Relaxed structures: R-3c AlF3(0001) on Fm-3m Rb2O(111)

2 cells of AlF3(0001) on 2 of Rb2O(111), with [11-20] along [10-1]; the film is strained by −1.1% and −1.1% in the plane and +0.4% along its normal. The learned potential PET-MAD placed the film on the substrate, for up to three pairs of terminations. DFT then relaxed up to 6 Å on each side of the interface, with the rest of the substrate held and the rest of the film rigid, and the same atoms of each slab alone.

The interface (18 Al, 54 F, 10 O and 20 Rb atoms), relaxed in r2SCAN+rVV10:
102
Lattice="4.7417 0 0 0 8.2129 0 0 0 53.76" pbc="T T F"
Rb 2.376 1.365 7.055
Rb 0.005 5.471 7.055
O 4.735 2.737 8.224
O 2.364 6.844 8.224
Rb 2.374 4.105 9.172
Rb 0.003 8.211 9.172
Rb 0 2.737 11.137
Rb 2.371 6.843 11.137
O 0 0 12.118
O 2.371 4.106 12.118
Rb 2.371 1.369 13.086
Rb 0 5.475 13.086
Rb 0 0 15.022
Rb 2.371 4.106 15.022
O 2.371 1.369 15.99
O 0 5.475 15.99
Rb 0 2.738 16.958
Rb 2.371 6.844 16.958
Rb 2.371 1.369 18.894
Rb 0 5.475 18.894
O 0 2.738 19.862
O 2.371 6.844 19.862
Rb 0.008 0.018 20.768
Rb 2.34 4.059 20.882
Rb 2.385 6.952 22.828
Rb 4.591 2.505 23.339
O 0.015 8.041 23.463
O 2.192 4.102 24.758
Rb 4.714 5.638 24.973
Rb 0.619 0.477 25.938
F 4.138 2.827 26.013
Al 2.622 3.654 26.346
F 2.288 2.138 27.373
F 1.172 4.187 27.355
F 3.503 4.838 27.418
F 3.087 8.093 27.414
F 0.653 6.593 27.528
Al 0.22 5.218 28.459
Al 2.637 0.949 28.643
F 4.142 1.278 29.454
F 4.488 3.74 29.5
F 1.62 5.36 29.613
F 3.971 6.242 29.589
F 1.723 2.107 29.672
F 1.994 7.887 29.667
Al 0.23 2.432 30.625
Al 2.557 6.464 30.643
F 3.495 2.635 31.634
F 0.683 1.033 31.678
F 1.121 3.544 31.691
F 3.1 5.116 31.695
F 1.127 6.72 31.706
F 3.497 7.62 31.677
Al 2.571 3.755 32.73
Al 0.2 7.861 32.73
F 4.02 0.785 33.774
F 2.056 2.385 33.773
F 4.02 3.99 33.77
F 1.649 4.891 33.774
F 4.427 6.492 33.773
F 1.649 8.096 33.77
Al 2.574 1.014 34.818
Al 0.203 5.12 34.818
F 1.13 1.257 35.862
F 3.495 2.151 35.862
F 0.728 3.75 35.863
F 3.5 5.364 35.862
F 1.125 6.258 35.862
F 3.099 7.856 35.863
Al 0.2 2.386 36.907
Al 2.571 6.492 36.907
F 1.649 2.621 37.947
F 4.02 6.727 37.947
F 4.427 1.016 37.95
F 4.02 3.522 37.951
F 2.056 5.123 37.95
F 1.649 7.629 37.951
Al 2.574 3.752 38.995
Al 0.203 7.858 38.995
F 3.122 2.387 40.026
F 1.103 3.978 40.019
F 3.509 8.094 40.048
F 1.145 0.759 40.061
F 3.469 4.896 40.068
F 0.706 6.483 40.061
Al 2.6 1.037 41.099
Al 0.181 5.097 41.09
F 4.048 1.244 42.146
F 1.691 2.22 42.095
F 1.665 5.292 42.096
F 4.412 3.74 42.156
F 4.042 6.285 42.184
F 2.121 7.883 42.17
Al 2.515 6.441 43.116
Al 0.263 2.334 43.216
F 1.07 3.723 44.246
F 3.313 5.201 44.232
F 0.876 1.216 44.291
F 3.517 2.617 44.271
F 1.452 6.746 44.354
Al 2.589 3.84 45.03
F 2.654 3.886 46.654

The strained slab of R-3c AlF3(0001) alone (18 Al and 54 F atoms), relaxed in r2SCAN+rVV10:
72
Lattice="4.7417 0 0 0 8.2129 0 0 0 35.84" pbc="T T F"
F 2.541 3.631 7.144
Al 2.558 3.671 8.761
F 1.408 0.786 9.443
F 3.499 4.887 9.509
F 0.886 6.282 9.506
F 3.285 2.316 9.553
F 1.058 3.78 9.576
Al 0.243 5.173 10.571
Al 2.485 1.078 10.664
F 4.011 1.231 11.603
F 4.392 3.773 11.633
F 4.021 6.26 11.633
F 2.103 7.845 11.617
F 1.639 2.215 11.697
F 1.659 5.283 11.706
Al 0.154 2.414 12.694
Al 2.577 6.472 12.682
F 0.68 1.031 13.725
F 3.448 2.613 13.723
F 1.126 6.75 13.725
F 3.486 7.623 13.736
F 1.081 3.53 13.764
F 3.094 5.122 13.755
Al 2.551 3.759 14.784
Al 0.18 7.866 14.784
F 4 0.789 15.829
F 2.036 2.389 15.828
F 4 3.994 15.825
F 1.629 4.896 15.829
F 4.407 6.496 15.828
F 1.629 8.1 15.825
Al 2.554 1.018 16.873
Al 0.183 5.125 16.873
F 1.11 1.262 17.917
F 3.476 2.156 17.916
F 0.709 3.754 17.917
F 3.481 5.368 17.917
F 1.105 6.262 17.916
F 3.079 7.861 17.917
Al 0.18 2.39 18.961
Al 2.551 6.497 18.961
F 4.407 1.021 20.005
F 1.629 2.625 20.002
F 4 3.527 20.006
F 2.036 5.127 20.005
F 4 6.732 20.002
F 1.629 7.633 20.006
Al 2.554 3.756 21.05
Al 0.183 7.862 21.05
F 1.125 0.764 22.116
F 3.102 2.391 22.08
F 1.083 3.982 22.074
F 3.45 4.9 22.122
F 0.687 6.487 22.116
F 3.489 8.099 22.102
Al 0.161 5.102 23.145
Al 2.58 1.042 23.154
F 1.672 2.224 24.149
F 4.028 1.249 24.2
F 4.393 3.745 24.21
F 1.645 5.296 24.15
F 4.022 6.289 24.239
F 2.102 7.887 24.225
Al 2.496 6.445 25.171
Al 0.243 2.338 25.271
F 0.857 1.221 26.346
F 3.497 2.622 26.326
F 1.05 3.727 26.3
F 3.293 5.206 26.286
F 1.432 6.751 26.408
Al 2.569 3.844 27.085
F 2.634 3.89 28.709

The interface (18 Al, 54 F, 10 O and 20 Rb atoms), relaxed in r2SCAN+rVV10:
102
Lattice="4.7417 0 0 0 8.2129 0 0 0 53.76" pbc="T T F"
Rb 2.376 1.365 7.123
Rb 0.005 5.471 7.123
O 4.735 2.737 8.293
O 2.364 6.844 8.293
Rb 2.374 4.105 9.24
Rb 0.003 8.211 9.24
Rb 0 2.737 11.205
Rb 2.371 6.843 11.205
O 0 0 12.187
O 2.371 4.106 12.187
Rb 2.371 1.369 13.155
Rb 0 5.475 13.155
Rb 0 0 15.09
Rb 2.371 4.106 15.09
O 2.371 1.369 16.058
O 0 5.475 16.058
Rb 0 2.738 17.026
Rb 2.371 6.844 17.026
Rb 2.371 1.369 18.962
Rb 0 5.475 18.962
O 0 2.738 19.93
O 2.371 6.844 19.93
Rb 0.006 0.002 20.922
Rb 2.369 4.092 20.94
Rb 4.738 2.715 22.938
Rb 2.386 6.833 22.901
O 0.007 8.192 23.721
O 2.375 4.079 23.76
Rb 2.362 1.323 25.033
Rb 0.035 5.483 24.969
F 2.193 6.992 26.98
F 4.537 1.854 27.197
F 0.33 4.374 27.553
Al 4.649 2.986 28.419
Al 2.171 6.961 28.611
F 3.688 7.248 29.412
F 1.252 8.187 29.436
F 1.315 3.018 29.523
F 3.586 3.992 29.478
F 1.655 5.587 29.52
F 4.019 1.581 29.578
Al 4.547 0.208 30.548
Al 2.198 4.184 30.567
F 3.098 0.342 31.6
F 0.751 1.271 31.626
F 2.733 2.86 31.636
F 0.749 4.463 31.596
F 3.121 5.361 31.591
F 0.325 6.988 31.557
Al 4.568 5.611 32.639
Al 2.199 1.494 32.663
F 1.681 0.129 33.697
F 3.645 1.733 33.694
F 1.274 2.635 33.698
F 4.052 4.235 33.697
F 1.274 5.84 33.694
F 3.645 6.741 33.698
Al 4.57 2.864 34.742
Al 2.199 6.97 34.742
F 0.354 1.493 35.787
F 3.126 3.107 35.786
F 0.75 4.001 35.786
F 2.724 5.6 35.787
F 0.755 7.214 35.786
F 3.121 8.108 35.786
Al 4.567 0.13 36.83
Al 2.196 4.236 36.83
F 1.274 0.364 37.871
F 3.645 1.266 37.875
F 1.681 2.866 37.874
F 3.645 4.471 37.871
F 1.274 5.372 37.875
F 4.052 6.973 37.874
Al 2.199 1.495 38.919
Al 4.57 5.601 38.919
F 2.724 0.124 39.964
F 0.755 1.738 39.963
F 3.121 2.632 39.963
F 0.354 4.231 39.964
F 3.126 5.845 39.963
F 0.75 6.739 39.963
Al 4.575 2.859 41.02
Al 2.19 6.979 40.999
F 3.661 4.022 42.048
F 1.658 5.618 42.038
F 4.059 1.485 42.107
F 1.29 3.108 42.062
F 3.62 7.215 42.054
F 1.283 8.13 42.061
Al 4.578 0.055 43.123
Al 2.223 4.295 43.09
F 2.765 2.87 44.09
F 3.122 5.432 44.138
F 0.317 6.902 44.096
F 0.718 1.237 44.207
F 0.82 4.413 44.163
F 3.167 0.333 44.294
Al 2.201 1.561 45.046
Al 4.555 5.38 45.283
F 3.909 4.064 46.091
F 0.608 6.261 46.437
F 1.966 1.655 46.641

The strained slab of R-3c AlF3(0001) alone (18 Al and 54 F atoms), relaxed in r2SCAN+rVV10:
72
Lattice="4.7417 0 0 0 8.2129 0 0 0 33.6" pbc="T T F"
F 2.199 6.948 6.991
F 4.542 1.838 7.231
F 0.36 4.423 7.573
Al 4.666 3.019 8.373
Al 2.17 6.951 8.597
F 3.679 7.251 9.393
F 1.237 8.16 9.41
F 1.306 3.015 9.519
F 3.577 3.985 9.452
F 1.673 5.593 9.523
F 4.011 1.581 9.595
Al 4.543 0.208 10.524
Al 2.202 4.17 10.545
F 0.32 6.978 11.528
F 3.1 0.323 11.588
F 0.761 1.251 11.609
F 2.734 2.852 11.622
F 0.756 4.458 11.578
F 3.127 5.346 11.572
Al 2.204 1.483 12.642
Al 4.572 5.602 12.616
F 1.686 0.118 13.678
F 3.65 1.722 13.675
F 1.279 2.624 13.678
F 4.057 4.224 13.678
F 1.279 5.829 13.675
F 3.65 6.731 13.678
Al 4.575 2.853 14.723
Al 2.204 6.96 14.723
F 0.359 1.483 15.767
F 3.131 3.097 15.767
F 0.755 3.991 15.766
F 2.729 5.589 15.767
F 0.76 7.203 15.767
F 3.126 8.097 15.766
Al 4.572 0.119 16.811
Al 2.201 4.225 16.811
F 1.279 0.354 17.852
F 3.65 1.255 17.855
F 1.686 2.856 17.855
F 3.65 4.46 17.852
F 1.279 5.362 17.855
F 4.057 6.962 17.855
Al 2.204 1.484 18.9
Al 4.575 5.591 18.9
F 2.729 0.114 19.944
F 0.76 1.728 19.944
F 3.126 2.622 19.943
F 0.359 4.22 19.944
F 3.131 5.834 19.944
F 0.755 6.728 19.943
Al 4.58 2.849 21.001
Al 2.195 6.968 20.98
F 1.295 3.097 22.043
F 3.666 4.011 22.029
F 1.663 5.607 22.018
F 3.625 7.205 22.034
F 1.288 8.12 22.042
F 4.064 1.474 22.087
Al 4.583 0.044 23.104
Al 2.228 4.284 23.071
F 2.77 2.859 24.071
F 0.825 4.402 24.144
F 3.127 5.422 24.118
F 0.322 6.891 24.076
F 0.723 1.226 24.188
F 3.172 0.322 24.274
Al 2.206 1.551 25.026
Al 4.56 5.369 25.264
F 3.914 4.053 26.072
F 0.613 6.25 26.418
F 1.971 1.645 26.621
